Relaxed structures from a DFT study of C on Si's site next to a vacancy of N in Si3N4 (P63/m)

They can include metastable forms, forms that only their symmetry keeps from distorting, and reference structures, such as a clean host or a free molecule. Many lattices were held, and may come from another functional. Learned potentials proposed many of the starting structures, and made any amorphous part.

A supercell with the defect (1 C, 47 N and 35 Si atoms, charge +3), relaxed in r2SCAN:
83
Lattice="3.8027 -6.5865 -5.8122 3.8027 6.5865 -5.8122 7.6055 0 5.8122" pbc="T T T"
N 6.215 -1.98 -9.441
N 9.928 -0.151 -9.425
N 6.579 2.189 -9.344
Si 5.39 -1.528 -7.979
Si 10.012 -1.176 -8.01
N 5.24 0.207 -7.957
Si 7.423 2.666 -7.871
N 9.99 -0.221 -6.555
Si 9.8 1.494 -6.551
Si 7.814 -2.656 -6.531
N 6.215 -2.003 -6.527
Si 5.179 1.11 -6.49
N 6.738 2.023 -6.301
N 5.149 -4.649 -5.076
N 8.617 -2.164 -5.087
N 11.407 -2.196 -5.136
Si 5.374 -1.57 -5.074
Si 12.995 -1.527 -5.089
Si 10.027 -1.168 -5.095
N 5.153 0.14 -5.083
N 12.844 0.199 -5.065
N 8.807 1.923 -5.085
C 7.432 1.994 -5.084
N 4.762 4.429 -5.084
Si 5.656 5.819 -5.083
Si 3.554 -3.925 -5.04
N 3.781 -2.222 -5.034
N 6.743 2.019 -3.863
N 10.403 -4.4 -3.658
Si 5.174 1.117 -3.686
N 11.391 2.169 -3.664
Si 6.021 -4.982 -3.611
N 7.61 -4.369 -3.637
Si 7.818 -2.65 -3.635
N 6.207 -1.998 -3.611
N 2.393 -0.219 -3.607
N 9.986 -0.212 -3.646
Si 12.799 1.135 -3.604
Si 9.809 1.494 -3.619
N 3.824 2.183 -3.645
Si 3.971 3.889 -3.604
N 7.6 4.383 -2.372
Si 7.454 2.654 -2.295
N 5.197 -4.574 -2.157
Si 11.186 -3.895 -2.182
N 8.647 -2.198 -2.187
N 11.405 -2.184 -2.176
Si 5.39 -1.507 -2.165
Si 2.415 -1.168 -2.157
Si 10.031 -1.153 -2.18
N 5.221 0.22 -2.203
N 9.024 1.986 -2.186
N 4.821 4.39 -2.189
Si 9.181 5.088 -2.204
N 3.801 -2.195 -1.988
Si 5.197 1.212 -0.787
N 6.615 2.192 -0.825
N 10.012 4.612 -0.754
Si 8.983 -5.449 -0.707
N 7.577 -4.416 -0.686
N 10.368 -4.404 -0.711
Si 7.879 -2.728 -0.747
N 6.307 -1.936 -0.74
N 2.319 -0.151 -0.739
N 9.998 -0.211 -0.723
Si 9.833 1.507 -0.721
Si 2.206 1.608 -0.75
N 3.808 2.211 -0.724
N 11.439 2.184 -0.718
Si 11.579 3.888 -0.75
N 8.608 -2.161 0.73
Si 6.013 -1.212 0.722
Si 10.037 -1.149 0.736
N 5.261 0.262 0.706
N 8.988 1.962 0.717
Si 7.407 2.677 0.68
Si 7.878 -2.732 2.198
N 6.311 -1.929 2.191
Si 5.19 1.208 2.2
Si 9.811 1.512 2.179
N 5.185 0.217 3.624
N 8.978 2.005 3.618
N 8.658 -2.231 3.655

A supercell with the defect (1 C, 47 N and 35 Si atoms, charge +3), relaxed in HSE06:
83
Lattice="3.8027 -6.5865 -5.8122 3.8027 6.5865 -5.8122 7.6055 0 5.8122" pbc="T T T"
N 6.213 -1.98 -9.441
N 9.929 -0.15 -9.425
N 6.577 2.189 -9.344
Si 5.389 -1.528 -7.979
Si 10.014 -1.176 -8.011
N 5.237 0.207 -7.956
Si 7.42 2.666 -7.87
N 9.991 -0.222 -6.556
Si 7.815 -2.656 -6.531
N 6.214 -2.005 -6.527
Si 5.179 1.109 -6.488
Si 9.797 1.492 -6.55
N 6.739 2.02 -6.296
N 5.146 -4.656 -5.075
N 8.617 -2.164 -5.086
N 11.407 -2.196 -5.139
Si 5.373 -1.573 -5.074
Si 12.994 -1.528 -5.09
Si 10.028 -1.168 -5.095
N 5.154 0.138 -5.082
N 12.842 0.199 -5.065
N 8.8 1.915 -5.085
C 7.43 1.988 -5.083
N 4.754 4.441 -5.084
Si 5.648 5.83 -5.083
Si 3.552 -3.927 -5.039
N 3.78 -2.224 -5.033
N 6.746 2.015 -3.866
N 10.404 -4.397 -3.658
Si 5.175 1.116 -3.685
N 11.389 2.169 -3.665
Si 6.021 -4.981 -3.608
N 7.611 -4.37 -3.637
Si 7.819 -2.651 -3.634
N 6.206 -2.001 -3.612
N 2.395 -0.217 -3.607
N 9.988 -0.213 -3.647
Si 12.795 1.135 -3.603
Si 9.807 1.493 -3.62
N 3.827 2.184 -3.645
Si 3.97 3.892 -3.604
N 7.6 4.382 -2.375
Si 7.454 2.654 -2.297
N 5.195 -4.574 -2.155
Si 11.185 -3.893 -2.182
N 8.648 -2.198 -2.187
N 11.404 -2.184 -2.175
Si 5.389 -1.509 -2.165
Si 2.417 -1.166 -2.158
Si 10.032 -1.152 -2.18
N 5.223 0.219 -2.202
N 9.023 1.984 -2.185
N 4.82 4.393 -2.189
Si 9.18 5.087 -2.205
N 3.801 -2.195 -1.988
Si 5.199 1.212 -0.786
N 6.615 2.195 -0.827
N 10.01 4.611 -0.756
Si 8.981 -5.449 -0.707
N 7.574 -4.417 -0.684
N 10.366 -4.403 -0.712
Si 7.879 -2.729 -0.748
N 6.307 -1.937 -0.741
N 10 -0.21 -0.724
N 2.321 -0.149 -0.74
Si 9.835 1.509 -0.72
Si 2.207 1.61 -0.75
N 3.809 2.211 -0.723
N 11.441 2.186 -0.716
Si 11.578 3.891 -0.749
N 8.602 -2.155 0.73
Si 6.027 -1.209 0.721
Si 10.038 -1.147 0.736
N 5.274 0.264 0.706
N 8.989 1.963 0.717
Si 7.407 2.678 0.679
Si 7.879 -2.732 2.2
N 6.311 -1.93 2.191
Si 5.193 1.208 2.2
Si 9.813 1.515 2.179
N 5.186 0.217 3.623
N 8.978 2.007 3.619
N 8.658 -2.228 3.656

A supercell with the defect (1 C, 47 N and 35 Si atoms, charge +3), relaxed in PBEsol:
83
Lattice="3.8027 -6.5865 -5.8122 3.8027 6.5865 -5.8122 7.6055 0 5.8122" pbc="T T T"
N 6.225 -1.99 -9.44
N 9.941 -0.134 -9.415
N 6.558 2.192 -9.342
Si 5.396 -1.543 -7.979
Si 10.025 -1.163 -8.006
N 5.24 0.194 -7.955
Si 7.399 2.67 -7.867
N 9.993 -0.206 -6.551
Si 7.831 -2.66 -6.532
N 6.219 -2.026 -6.526
Si 5.174 1.101 -6.489
Si 9.789 1.511 -6.545
N 6.726 2.024 -6.295
N 5.127 -4.668 -5.075
N 8.63 -2.16 -5.087
N 11.406 -2.197 -5.139
Si 5.377 -1.589 -5.075
Si 13.001 -1.543 -5.088
Si 10.037 -1.154 -5.094
N 5.15 0.124 -5.083
N 12.842 0.186 -5.065
N 8.794 1.941 -5.084
C 7.418 2 -5.082
N 4.782 4.437 -5.083
Si 5.647 5.858 -5.081
Si 3.533 -3.93 -5.038
N 3.776 -2.227 -5.033
N 6.734 2.016 -3.865
N 10.39 -4.406 -3.66
Si 5.168 1.106 -3.684
N 11.392 2.168 -3.669
Si 6.014 -4.966 -3.604
N 7.612 -4.371 -3.639
Si 7.834 -2.654 -3.637
N 6.211 -2.021 -3.614
N 2.401 -0.202 -3.608
N 9.989 -0.195 -3.648
Si 12.786 1.121 -3.603
Si 9.8 1.514 -3.625
N 3.828 2.185 -3.645
Si 3.99 3.892 -3.605
N 7.597 4.379 -2.373
Si 7.435 2.653 -2.297
N 5.183 -4.559 -2.153
Si 11.166 -3.89 -2.184
N 8.663 -2.194 -2.191
N 11.403 -2.182 -2.178
Si 5.393 -1.528 -2.168
Si 2.43 -1.151 -2.159
Si 10.04 -1.136 -2.182
N 5.219 0.202 -2.205
N 9.017 2.003 -2.186
N 4.836 4.393 -2.187
Si 9.183 5.067 -2.202
N 3.799 -2.195 -1.985
Si 7.895 -2.733 -0.752
Si 5.189 1.193 -0.785
Si 2.2 1.626 -0.753
N 6.603 2.185 -0.826
N 10.021 4.602 -0.752
Si 8.97 -5.464 -0.709
N 7.575 -4.419 -0.684
N 10.347 -4.401 -0.713
N 6.313 -1.959 -0.749
N 10.004 -0.194 -0.725
N 2.332 -0.133 -0.747
Si 9.831 1.527 -0.723
N 3.81 2.209 -0.72
N 11.444 2.188 -0.718
Si 11.597 3.893 -0.746
N 8.6 -2.134 0.729
Si 6.053 -1.223 0.721
Si 10.045 -1.131 0.735
N 5.258 0.24 0.705
N 8.982 1.977 0.716
Si 7.39 2.677 0.678
Si 7.895 -2.734 2.203
N 6.317 -1.95 2.2
Si 5.181 1.188 2.198
Si 9.808 1.531 2.178
N 5.176 0.2 3.624
N 8.967 2.021 3.615
N 8.678 -2.229 3.658

A supercell with the defect (1 C, 47 N and 35 Si atoms, charge +3), relaxed in RPBE:
83
Lattice="3.8027 -6.5865 -5.8122 3.8027 6.5865 -5.8122 7.6055 0 5.8122" pbc="T T T"
N 6.227 -1.986 -9.442
N 9.947 -0.14 -9.418
N 6.562 2.192 -9.342
Si 5.397 -1.54 -7.98
Si 10.023 -1.165 -8.006
N 5.248 0.197 -7.956
Si 7.403 2.67 -7.868
N 9.989 -0.207 -6.552
Si 7.828 -2.658 -6.532
N 6.218 -2.02 -6.526
Si 5.176 1.103 -6.49
Si 9.79 1.51 -6.546
N 6.726 2.03 -6.298
N 5.127 -4.674 -5.075
N 8.625 -2.156 -5.087
N 11.406 -2.196 -5.14
Si 5.376 -1.586 -5.075
Si 13.001 -1.539 -5.089
Si 10.034 -1.155 -5.094
N 5.153 0.127 -5.083
N 12.848 0.189 -5.065
C 7.421 2.006 -5.082
N 8.801 1.951 -5.084
N 4.791 4.429 -5.083
Si 5.651 5.851 -5.082
Si 3.536 -3.931 -5.039
N 3.775 -2.227 -5.032
N 6.733 2.022 -3.862
Si 5.171 1.108 -3.684
N 11.392 2.168 -3.668
Si 6.015 -4.972 -3.606
N 7.611 -4.371 -3.639
Si 7.83 -2.652 -3.637
N 6.209 -2.016 -3.613
N 2.398 -0.205 -3.608
N 9.984 -0.196 -3.648
Si 12.791 1.124 -3.603
Si 9.801 1.512 -3.624
N 3.828 2.184 -3.644
Si 3.99 3.892 -3.605
N 7.597 4.379 -2.379
Si 7.437 2.653 -2.295
N 5.182 -4.567 -2.155
Si 11.169 -3.892 -2.184
N 8.656 -2.19 -2.19
N 11.403 -2.182 -2.181
Si 5.391 -1.525 -2.166
Si 2.427 -1.155 -2.159
Si 10.036 -1.138 -2.182
N 5.226 0.205 -2.204
N 9.016 1.998 -2.185
N 4.833 4.396 -2.187
Si 9.183 5.07 -2.202
N 3.799 -2.195 -1.976
Si 7.889 -2.731 -0.752
Si 5.191 1.194 -0.784
Si 2.201 1.62 -0.752
N 6.606 2.184 -0.824
N 10.023 4.606 -0.752
Si 8.974 -5.462 -0.709
N 7.576 -4.419 -0.684
N 10.351 -4.403 -0.714
N 6.305 -1.962 -0.746
N 10.001 -0.197 -0.725
N 2.337 -0.138 -0.745
Si 9.83 1.523 -0.722
N 3.81 2.209 -0.72
N 11.443 2.187 -0.719
Si 11.596 3.893 -0.746
N 8.595 -2.131 0.729
Si 6.047 -1.223 0.721
Si 10.042 -1.133 0.735
N 5.249 0.237 0.705
N 8.981 1.971 0.717
Si 7.393 2.676 0.679
Si 7.89 -2.732 2.202
N 6.31 -1.953 2.198
Si 5.183 1.189 2.197
Si 9.808 1.527 2.178
N 6.59 2.177 2.152
N 5.182 0.202 3.624
N 8.966 2.012 3.616
N 8.672 -2.224 3.656
